Relaxed surfaces of Li3LuO3 (R-3)

Miller indices refer to the conventional cell with roughly a = 5.7 Å, c = 15.7 Å. A slab's termination, or an adsorbate's site, needn't be the most stable one. Unless it was free, the lattice is the bulk crystal's, which may come from another functional.

A (10-10) slab (42 Li, 14 Lu and 42 O atoms), relaxed in r2SCAN with the first 48 atoms held:
98
Lattice="5.7018 0 0 0 15.6446 0 0 0 27.3323" pbc="T T F"
Li 4.066 1.939 11.085
O 2.131 1.336 11.216
Lu 0 5.177 11.197
Lu 0 10.467 11.197
O 3.57 14.309 11.179
Li 1.636 13.706 11.31
Li 2.13 3.276 11.37
O 3.9 9.094 11.406
O 1.769 11.766 11.388
Li 3.766 7.153 11.483
O 4.652 11.766 12.634
Li 4.786 13.706 12.558
Li 0.721 1.939 12.67
Li 1.215 7.153 12.731
O 1.082 9.094 12.653
Lu 2.851 0.038 12.843
O 0.72 3.879 12.825
Lu 2.851 10.392 12.843
O 4.982 6.551 12.862
O 4.62 1.336 13.034
Li 4.487 3.276 12.956
Li 4.981 8.491 13.016
Li 0.915 12.368 13.128
O 1.05 14.309 13.052
Li 1.936 3.276 14.204
O 1.801 1.336 14.28
Li 3.572 7.153 14.316
O 3.933 14.309 14.299
Li 4.066 12.368 14.377
Lu 0 5.253 14.489
O 3.57 9.094 14.471
O 2.131 11.766 14.508
Lu 0 15.607 14.489
Li 1.636 8.491 14.602
O 3.9 3.879 14.698
O 1.769 6.551 14.68
Li 2.13 13.706 14.662
Li 3.766 1.939 14.774
Li 4.786 8.491 15.85
O 1.082 3.879 15.945
O 4.652 6.551 15.926
Li 1.215 1.939 16.023
Li 0.721 12.368 15.962
Lu 2.851 5.177 16.135
Lu 2.851 10.467 16.135
O 0.72 14.309 16.116
O 4.982 1.336 16.154
Li 4.487 13.706 16.247
Li 3.472 2.064 7.854
Li 1.679 3.238 8.049
O 3.43 3.84 8.017
O 1.789 1.254 8.135
O 4.091 14.362 8.139
Lu 0.106 15.574 8.107
Li 4.205 12.531 8.223
Li 4.869 3.315 9.165
O 4.719 1.303 9.254
Li 0.592 7.308 9.526
O 1.056 14.338 9.474
Lu 2.901 15.533 9.527
Lu 2.95 5.15 9.578
Li 1.057 12.296 9.554
O 1.012 3.855 9.727
Li 4.528 8.509 9.712
O 0.602 9.086 9.679
O 4.943 11.954 9.722
O 4.583 6.505 9.831
Li 0.968 1.943 9.856
Li 4.981 13.762 9.971
O 1.767 6.518 10.881
Li 1.942 8.542 10.854
O 3.914 3.857 11
Li 3.581 12.324 11.024
Li 4.972 3.32 16.308
O 4.639 11.787 16.332
Li 0.909 7.103 16.478
O 1.084 9.126 16.451
Li 3.572 1.882 17.361
O 3.969 9.14 17.501
Li 1.883 13.701 17.476
O 3.609 3.691 17.61
Li 4.024 7.136 17.62
O 1.839 11.789 17.606
O 2.249 6.558 17.653
Lu 5.651 0.111 17.805
Li 1.794 3.348 17.778
Li 2.259 8.337 17.806
Lu 5.603 10.494 17.754
O 1.795 1.307 17.858
O 3.833 14.341 18.079
Li 3.684 12.329 18.168
Li 4.348 3.114 19.11
Lu 2.745 0.07 19.225
O 4.462 1.283 19.193
O 1.062 14.391 19.197
O 5.122 11.805 19.315
Li 1.172 12.407 19.284
Li 5.081 13.581 19.479

A (10-10) slab (42 Li, 14 Lu and 42 O atoms), relaxed in r2SCAN:
98
Lattice="5.7018 0 0 0 15.6446 0 0 0 28.7535" pbc="T T F"
Li 3.823 2.049 7.612
Li 1.926 3.058 7.994
O 3.625 3.843 7.95
O 2.17 1.183 8.066
Li 5.05 3.294 9.068
O 4.838 1.427 9.37
Lu 3.042 5.109 9.449
Li 0.63 7.287 9.351
Lu 3.246 0.193 9.472
Li 0.945 1.552 9.491
O 1.129 3.914 9.616
Li 4.545 8.42 9.615
O 0.581 9.096 9.568
O 4.651 6.529 9.75
Li 2.073 8.521 10.58
O 1.833 6.606 10.762
O 2.23 1.299 11.015
Li 4.214 2.066 11.048
O 3.951 3.947 10.993
Li 3.394 12.432 10.995
O 3.346 14.261 11.008
Li 2.113 3.185 11.146
Lu 0.115 5.192 11.068
Lu 0.089 10.319 11.142
O 3.857 9.099 11.285
Li 1.582 13.589 11.304
Li 3.752 7.068 11.387
O 1.709 11.718 11.395
Li 4.746 13.745 12.336
O 4.587 11.801 12.385
Li 1.21 7.239 12.523
Li 0.666 1.974 12.599
O 1.028 9.132 12.642
Lu 2.791 0.046 12.695
O 0.746 3.884 12.723
Lu 2.862 10.389 12.741
O 5.037 6.564 12.779
O 4.578 1.351 12.921
Li 4.455 3.377 12.864
Li 4.93 8.465 12.944
O 0.971 14.304 12.916
Li 0.825 12.309 13.049
O 1.755 1.323 14.122
Li 1.945 3.279 14.098
O 3.877 14.317 14.121
Li 3.612 7.125 14.241
Li 4.035 12.412 14.21
O 3.579 9.08 14.346
Lu 0.068 5.272 14.382
O 2.123 11.779 14.407
Lu 5.634 15.588 14.372
Li 1.667 8.448 14.544
Li 2.09 13.734 14.512
O 3.947 3.892 14.632
O 1.825 6.543 14.633
Li 3.757 1.936 14.656
Li 4.877 8.551 15.704
O 1.124 3.863 15.832
O 4.731 6.555 15.838
Li 0.772 12.394 15.81
Li 1.247 1.837 15.89
O 4.956 1.331 16.031
Lu 2.84 10.471 16.013
O 0.665 14.295 15.974
Lu 2.911 5.169 16.059
O 4.674 11.728 16.112
Li 5.036 3.241 16.155
Li 4.492 13.621 16.231
Li 0.955 7.114 16.418
O 1.115 9.059 16.368
Li 4.12 7.27 17.45
O 3.993 9.141 17.359
Li 1.95 13.792 17.367
O 1.844 11.761 17.468
Li 3.589 2.03 17.608
Lu 5.613 10.54 17.611
Lu 5.587 0.022 17.685
Li 1.487 3.149 17.706
O 3.472 3.916 17.738
O 2.356 6.598 17.745
O 1.75 1.268 17.761
Li 2.308 8.427 17.759
O 3.869 14.254 17.991
Li 3.629 12.338 18.173
O 1.051 14.331 19.004
O 4.572 1.301 19.138
Li 1.156 12.439 19.139
O 5.121 11.764 19.186
Lu 2.66 0.106 19.304
Li 4.757 3.663 19.263
Lu 2.456 5.021 19.282
O 0.864 3.788 19.384
Li 5.072 13.573 19.402
Li 0.652 1.921 19.685
O 3.532 4.032 20.687
O 2.077 1.372 20.803
Li 3.776 2.157 20.76
Li 1.879 3.165 21.141

A (10-10) slab (66 Li, 22 Lu and 66 O atoms), relaxed in r2SCAN with the first 56 atoms held:
154
Lattice="5.7018 0 0 0 15.6446 0 0 0 33.9162" pbc="T T F"
Li 1.936 3.276 14.204
O 1.801 1.336 14.28
Li 3.572 7.153 14.316
O 3.933 14.309 14.299
Li 4.066 12.368 14.377
Lu 0 5.253 14.489
O 3.57 9.094 14.471
O 2.131 11.766 14.508
Lu 0 15.607 14.489
Li 1.636 8.491 14.602
O 3.9 3.879 14.698
O 1.769 6.551 14.68
Li 2.13 13.706 14.662
Li 3.766 1.939 14.774
Li 4.786 8.491 15.85
O 1.082 3.879 15.945
O 4.652 6.551 15.926
Li 1.215 1.939 16.023
Li 0.721 12.368 15.962
Lu 2.851 5.177 16.135
Lu 2.851 10.467 16.135
O 0.72 14.309 16.116
O 4.982 1.336 16.154
Li 4.487 13.706 16.247
Li 4.981 3.276 16.308
O 1.05 9.094 16.344
O 4.62 11.766 16.326
Li 0.915 7.153 16.42
Li 1.936 13.706 17.496
Li 3.572 1.939 17.608
O 3.933 9.094 17.591
O 1.801 11.766 17.572
Li 4.066 7.153 17.669
Lu 0 0.038 17.781
O 3.57 3.879 17.762
O 2.131 6.551 17.8
Lu 0 10.392 17.781
Li 1.636 3.276 17.893
O 1.769 1.336 17.972
Li 2.13 8.491 17.954
O 3.9 14.309 17.99
Li 3.766 12.368 18.066
Li 4.786 3.276 19.142
O 4.652 1.336 19.218
O 1.082 14.309 19.236
Li 0.721 7.153 19.254
Li 1.215 12.368 19.315
Lu 2.851 5.253 19.427
O 0.72 9.094 19.408
O 4.982 11.766 19.446
Lu 2.851 15.607 19.427
Li 4.487 8.491 19.539
O 1.05 3.879 19.636
O 4.62 6.551 19.618
Li 4.981 13.706 19.6
Li 0.915 1.939 19.712
Li 3.515 2.052 7.87
Li 1.721 3.229 8.049
O 3.478 3.83 8.033
O 1.825 1.256 8.138
O 4.121 14.377 8.142
Lu 0.139 15.579 8.119
Li 4.22 12.562 8.214
Li 4.922 3.305 9.177
O 4.763 1.308 9.264
Li 0.623 7.264 9.484
O 1.083 14.343 9.49
Lu 2.928 15.53 9.548
Lu 2.993 5.112 9.604
O 0.584 9.032 9.636
Li 1.078 12.368 9.58
O 1.054 3.859 9.738
Li 4.513 8.411 9.704
O 4.949 11.965 9.707
O 4.618 6.482 9.84
Li 1.024 1.944 9.859
Li 5.012 13.781 10.016
Li 1.952 8.544 10.833
O 1.807 6.532 10.885
O 3.953 3.86 11.038
Li 3.593 12.333 11.037
Li 4.106 1.929 11.082
Lu 5.665 10.428 11.069
O 2.211 1.324 11.185
Lu 0.066 5.197 11.208
O 3.592 14.327 11.216
O 1.764 11.76 11.348
Li 2.146 3.257 11.438
O 3.848 9.082 11.387
Li 1.697 13.666 11.404
Li 3.746 7.132 11.496
Li 4.781 13.672 12.611
Li 0.718 1.93 12.7
Li 1.202 7.211 12.698
O 1.068 9.108 12.675
O 4.636 11.756 12.665
O 0.745 3.857 12.821
Lu 2.835 10.389 12.834
Lu 2.858 0.041 12.861
O 5.001 6.536 12.862
O 4.629 1.34 13.026
Li 4.499 3.29 12.956
Li 4.975 8.544 13.021
Li 0.844 12.268 13.133
O 1.052 14.319 13.059
Li 2.007 8.592 20.784
O 3.923 3.874 20.89
O 1.799 6.541 20.857
Li 3.578 12.316 20.895
Li 4.053 1.925 20.96
O 2.106 1.358 21.095
Lu 5.694 5.174 21.055
Lu 0.016 10.471 21.082
O 3.551 14.323 21.054
Li 2.132 3.285 21.216
O 1.783 11.751 21.241
Li 1.649 13.649 21.218
Li 3.772 7.187 21.305
O 3.917 9.104 21.252
Li 4.806 13.728 22.42
Li 0.705 1.958 22.478
Li 1.154 7.193 22.512
O 4.704 11.777 22.529
O 1.087 9.099 22.568
Lu 2.785 0.018 22.708
O 0.64 3.891 22.731
O 4.961 6.532 22.7
Li 4.447 3.285 22.835
Lu 2.888 10.431 22.847
O 4.6 1.355 22.879
Li 4.959 8.526 22.88
O 1.044 14.328 23.031
Li 0.899 12.315 23.084
Li 3.541 7.079 23.9
Li 1.827 3.271 24.057
O 3.935 14.378 24.076
O 1.796 1.355 24.178
O 3.604 8.894 24.209
Li 4.04 12.448 24.212
Lu 5.56 0.102 24.312
Li 1.773 8.491 24.336
O 2.267 11.828 24.28
Lu 5.625 5.329 24.368
O 1.768 6.516 24.426
Li 2.228 13.596 24.432
Li 3.631 1.91 24.739
O 3.79 3.907 24.652
Li 4.333 8.297 25.702
O 1.025 3.959 25.778
Lu 2.712 5.281 25.798
O 4.432 6.482 25.775
O 5.075 1.385 25.883
Li 1.13 1.986 25.867
Li 5.038 3.163 26.046
